Relaxed structures: I-42d ZnGeP2(110) on P63/mmc BN(0001)

2 cells of ZnGeP2(110) on 15 of BN(0001), with [1-1-1] along [5-4-10]; the film is strained by +0.7% and −1.5% in the plane and +0.3% along its normal. The learned potential PET-MAD placed the film on the substrate, for up to three pairs of terminations. DFT then relaxed up to 6 Å on each side of the interface, with the rest of the substrate held and the rest of the film rigid, and the same atoms of each slab alone.

The interface (90 B, 24 Ge, 90 N, 48 P and 24 Zn atoms), relaxed in r2SCAN+rVV10:
276
Lattice="-1.2511 6.5011 0 -12.5114 0 0 0 0 56" pbc="T T F"
N -11.244 0.723 7.175
N -8.742 0.723 7.175
N -6.239 0.723 7.175
N -3.737 0.723 7.175
N -1.235 0.723 7.175
B -12.495 1.445 7.176
B -9.992 1.445 7.176
B -7.49 1.445 7.176
B -4.988 1.445 7.176
B -2.486 1.445 7.176
N -12.495 2.89 7.175
N -9.993 2.89 7.175
N -7.49 2.89 7.175
N -4.988 2.89 7.175
N -2.486 2.89 7.175
B -11.244 3.612 7.176
B -8.741 3.612 7.176
B -6.239 3.612 7.176
B -3.737 3.612 7.176
B -1.234 3.612 7.176
N -11.244 5.057 7.175
N -8.742 5.057 7.175
N -6.239 5.057 7.175
N -3.737 5.057 7.175
N -1.235 5.057 7.175
B -12.495 5.779 7.176
B -9.992 5.779 7.176
B -7.49 5.779 7.176
B -4.988 5.779 7.176
B -2.486 5.779 7.176
B -11.27 0.713 10.499
B -8.768 0.713 10.499
B -6.265 0.713 10.499
B -3.763 0.713 10.499
B -1.261 0.713 10.499
N -12.521 1.436 10.499
N -10.019 1.436 10.499
N -7.517 1.436 10.499
N -5.014 1.436 10.499
N -2.512 1.436 10.499
B -12.521 2.88 10.499
B -10.019 2.88 10.499
B -7.516 2.88 10.499
B -5.014 2.88 10.499
B -2.512 2.88 10.499
N -11.27 3.603 10.499
N -8.768 3.603 10.499
N -6.266 3.603 10.499
N -3.763 3.603 10.499
N -1.261 3.603 10.499
B -11.27 5.047 10.499
B -8.768 5.047 10.499
B -6.265 5.047 10.499
B -3.763 5.047 10.499
B -1.261 5.047 10.499
N -12.521 5.77 10.499
N -10.019 5.77 10.499
N -7.517 5.77 10.499
N -5.014 5.77 10.499
N -2.512 5.77 10.499
N -11.26 0.722 13.867
N -8.758 0.722 13.867
N -6.256 0.722 13.867
N -3.753 0.722 13.867
N -1.251 0.722 13.867
B -12.511 1.445 13.867
B -10.009 1.445 13.867
B -7.507 1.445 13.867
B -5.005 1.445 13.867
B -2.502 1.445 13.867
N -12.511 2.889 13.867
N -10.009 2.889 13.867
N -7.507 2.889 13.867
N -5.005 2.889 13.867
N -2.502 2.889 13.867
B -11.26 3.612 13.867
B -8.758 3.612 13.867
B -6.256 3.612 13.867
B -3.753 3.612 13.867
B -1.251 3.612 13.867
N -11.26 5.056 13.867
N -8.758 5.056 13.867
N -6.256 5.056 13.867
N -3.753 5.056 13.867
N -1.251 5.056 13.867
B -12.511 5.779 13.867
B -10.009 5.779 13.867
B -7.507 5.779 13.867
B -5.005 5.779 13.867
B -2.502 5.779 13.867
B -11.26 0.722 17.103
B -8.758 0.722 17.103
B -6.256 0.722 17.103
B -3.753 0.722 17.103
B -1.251 0.722 17.103
N -12.511 1.445 17.103
N -10.009 1.445 17.103
N -7.507 1.445 17.103
N -5.005 1.445 17.103
N -2.502 1.445 17.103
B -12.511 2.889 17.103
B -10.009 2.889 17.103
B -7.507 2.889 17.103
B -5.005 2.889 17.103
B -2.502 2.889 17.103
N -11.26 3.612 17.103
N -8.758 3.612 17.103
N -6.256 3.612 17.103
N -3.753 3.612 17.103
N -1.251 3.612 17.103
B -11.26 5.056 17.103
B -8.758 5.056 17.103
B -6.256 5.056 17.103
B -3.753 5.056 17.103
B -1.251 5.056 17.103
N -12.511 5.779 17.103
N -10.009 5.779 17.103
N -7.507 5.779 17.103
N -5.005 5.779 17.103
N -2.502 5.779 17.103
N -11.254 0.721 20.448
N -1.244 0.721 20.448
B -12.505 1.443 20.448
B -10.002 1.443 20.449
B -2.495 1.443 20.449
N -12.505 2.888 20.449
N -2.496 2.888 20.45
B -11.253 3.61 20.449
B -3.747 3.611 20.449
B -1.244 3.61 20.448
N -11.253 5.055 20.449
N -3.747 5.055 20.449
N -1.244 5.054 20.447
B -12.505 5.777 20.448
B -4.998 5.778 20.449
B -2.495 5.777 20.448
N -8.751 0.721 20.452
N -6.249 0.72 20.453
N -3.747 0.721 20.45
B -7.5 1.443 20.451
B -4.998 1.443 20.45
N -10.002 2.887 20.45
N -7.5 2.888 20.45
N -4.997 2.888 20.451
B -8.751 3.61 20.45
B -6.249 3.61 20.451
N -8.752 5.054 20.452
N -6.249 5.055 20.451
B -10.002 5.777 20.45
B -7.5 5.777 20.451
N -6.26 3.609 23.734
B -11.265 0.719 23.765
B -8.762 0.72 23.78
B -6.261 0.721 23.789
B -3.758 0.719 23.786
B -1.257 0.718 23.756
N -12.517 1.442 23.76
N -10.014 1.441 23.793
N -7.512 1.44 23.77
N -5.009 1.442 23.79
N -2.507 1.442 23.762
B -12.515 2.886 23.773
B -10.013 2.887 23.785
B -7.512 2.885 23.763
B -5.011 2.886 23.77
B -2.507 2.885 23.782
N -11.265 3.608 23.776
N -8.762 3.608 23.771
N -3.759 3.608 23.8
N -1.256 3.608 23.792
B -11.265 5.052 23.769
B -8.763 5.051 23.784
B -6.258 5.052 23.774
B -3.758 5.055 23.781
B -1.257 5.054 23.769
N -12.515 5.775 23.75
N -10.014 5.775 23.783
N -7.511 5.775 23.808
N -5.009 5.776 23.786
N -2.508 5.776 23.756
P -6.576 3.062 26.98
P -13.454 6.318 26.987
P -3.063 1.39 27.203
P -9.947 4.656 27.204
Zn -10.023 0.049 27.683
Ge -0.828 1.567 27.711
Zn -4.391 3.29 27.676
Ge -7.706 4.82 27.698
Zn -7.005 2.054 29.125
Zn -1.375 5.301 29.127
Ge -3.594 0.333 29.199
P -12.76 3.219 29.194
Ge -10.474 3.59 29.198
P -7.133 6.47 29.189
P -9.293 1.582 29.257
P -3.663 4.825 29.253
P -3.06 1.556 31.126
P -6.465 3.188 31.144
P -9.94 4.808 31.127
P -13.344 6.438 31.144
Ge -9.813 0.346 31.162
Zn -0.767 1.978 31.168
Ge -4.184 3.595 31.161
Zn -7.648 5.231 31.165
Zn -3.559 0.363 33.072
P -9.282 1.569 33.06
Ge -7.012 1.988 33.074
P -12.742 3.213 33.093
Zn -10.441 3.613 33.072
P -3.652 4.819 33.06
Ge -1.382 5.239 33.074
P -7.112 6.463 33.093
Zn -9.817 0.362 35.004
P -3.026 1.57 35.015
Ge -0.755 1.987 34.999
P -6.486 3.212 34.983
Zn -4.187 3.613 35.004
P -9.908 4.82 35.015
Ge -7.637 5.238 34.999
P -13.367 6.463 34.983
Ge -3.572 0.363 36.926
P -9.302 1.588 36.945
Zn -7 1.988 36.924
P -12.722 3.194 36.912
Ge -10.453 3.613 36.926
P -3.671 4.838 36.945
Zn -1.37 5.239 36.924
P -7.092 6.444 36.912
P -3.046 1.587 38.834
P -9.927 4.837 38.834
Ge -9.826 0.362 38.851
Zn -0.746 1.987 38.856
P -6.467 3.195 38.867
Ge -4.196 3.613 38.851
Zn -7.628 5.238 38.856
P -13.348 6.446 38.867
Zn -3.559 0.363 40.775
P -9.282 1.569 40.764
Ge -7.012 1.988 40.778
P -12.742 3.213 40.797
Zn -10.441 3.613 40.775
P -3.652 4.819 40.764
Ge -1.382 5.239 40.778
P -7.112 6.463 40.797
Zn -9.817 0.362 42.708
P -3.026 1.57 42.719
Ge -0.755 1.987 42.703
P -6.486 3.212 42.686
Zn -4.187 3.613 42.708
P -9.908 4.82 42.719
Ge -7.637 5.238 42.703
P -13.367 6.463 42.686
Ge -3.564 0.356 44.621
P -9.319 1.565 44.645
Zn -7.019 1.979 44.609
P -12.724 3.186 44.637
Ge -10.446 3.606 44.621
P -3.689 4.816 44.645
Zn -1.389 5.23 44.609
P -7.094 6.436 44.637
P -3.03 1.587 46.519
P -9.912 4.838 46.519
Ge -9.859 0.34 46.579
P -6.506 3.204 46.576
Ge -4.228 3.591 46.579
P -13.387 6.455 46.576
Zn -0.731 2.042 46.676
Zn -7.613 5.292 46.676
Zn -3.774 0.064 48.099
Ge -7.092 1.577 48.094
Zn -10.655 3.314 48.099
Ge -1.462 4.827 48.094
P -9.327 1.409 48.577
P -3.697 4.66 48.577
P -12.826 3.083 48.814
P -7.196 6.334 48.814

The strained slab of I-42d ZnGeP2(110) alone (24 Ge, 48 P and 24 Zn atoms), relaxed in r2SCAN+rVV10:
96
Lattice="-1.2511 6.5011 0 -12.5114 0 0 0 0 35.84" pbc="T T F"
P -6.574 3.075 6.983
P -13.455 6.326 6.983
P -3.07 1.402 7.249
P -9.951 4.651 7.248
Zn -10.039 0.039 7.732
Ge -0.829 1.56 7.743
Zn -4.409 3.29 7.732
Ge -7.711 4.811 7.743
Zn -7.004 2.053 9.135
Zn -1.374 5.303 9.135
Ge -3.6 0.329 9.237
P -12.767 3.214 9.227
Ge -10.48 3.58 9.237
P -7.138 6.464 9.227
P -9.293 1.575 9.291
P -3.663 4.826 9.292
Ge -9.816 0.343 11.195
P -3.064 1.554 11.162
Zn -0.77 1.973 11.2
P -6.466 3.182 11.172
Ge -4.186 3.593 11.196
P -9.946 4.805 11.162
Zn -7.652 5.224 11.2
P -13.347 6.432 11.172
Zn -3.563 0.356 13.104
P -9.285 1.561 13.092
Ge -7.016 1.981 13.106
P -12.746 3.206 13.125
Zn -10.444 3.606 13.104
P -3.655 4.812 13.092
Ge -1.386 5.231 13.106
P -7.116 6.456 13.125
Zn -9.821 0.355 15.036
P -3.03 1.563 15.047
Ge -0.759 1.98 15.031
P -6.49 3.205 15.014
Zn -4.191 3.605 15.036
P -9.911 4.813 15.047
Ge -7.641 5.231 15.031
P -13.371 6.455 15.014
P -12.726 3.187 16.944
P -7.096 6.437 16.944
Ge -3.575 0.355 16.957
P -9.305 1.58 16.977
Zn -7.004 1.981 16.955
Ge -10.457 3.606 16.957
P -3.675 4.831 16.977
Zn -1.374 5.231 16.955
Ge -9.83 0.355 18.883
P -3.049 1.58 18.866
Zn -0.75 1.98 18.888
P -6.471 3.188 18.899
Ge -4.2 3.605 18.883
P -9.931 4.83 18.866
Zn -7.631 5.231 18.888
P -13.352 6.438 18.899
Zn -3.563 0.356 20.807
P -9.285 1.561 20.796
Ge -7.016 1.981 20.809
P -12.746 3.206 20.829
Zn -10.444 3.606 20.807
P -3.655 4.812 20.796
Ge -1.386 5.231 20.809
P -7.116 6.456 20.829
Zn -9.821 0.355 22.74
Ge -0.759 1.98 22.735
P -6.49 3.205 22.718
Zn -4.191 3.605 22.74
Ge -7.641 5.231 22.735
P -13.371 6.455 22.718
P -3.03 1.563 22.751
P -9.911 4.813 22.751
Zn -7.022 1.972 24.641
Zn -1.392 5.222 24.641
Ge -3.568 0.349 24.653
P -9.322 1.558 24.677
P -12.728 3.178 24.668
Ge -10.449 3.599 24.653
P -3.692 4.809 24.677
P -7.098 6.429 24.668
Ge -9.862 0.333 26.611
P -3.034 1.58 26.55
P -6.51 3.197 26.608
Ge -4.232 3.584 26.611
P -9.915 4.831 26.55
P -13.391 6.448 26.608
Zn -0.735 2.034 26.708
Zn -7.616 5.285 26.708
Zn -3.777 0.057 28.131
Ge -7.096 1.57 28.126
Zn -10.659 3.307 28.131
Ge -1.466 4.82 28.126
P -9.331 1.402 28.609
P -3.701 4.652 28.609
P -12.83 3.076 28.846
P -7.2 6.327 28.846
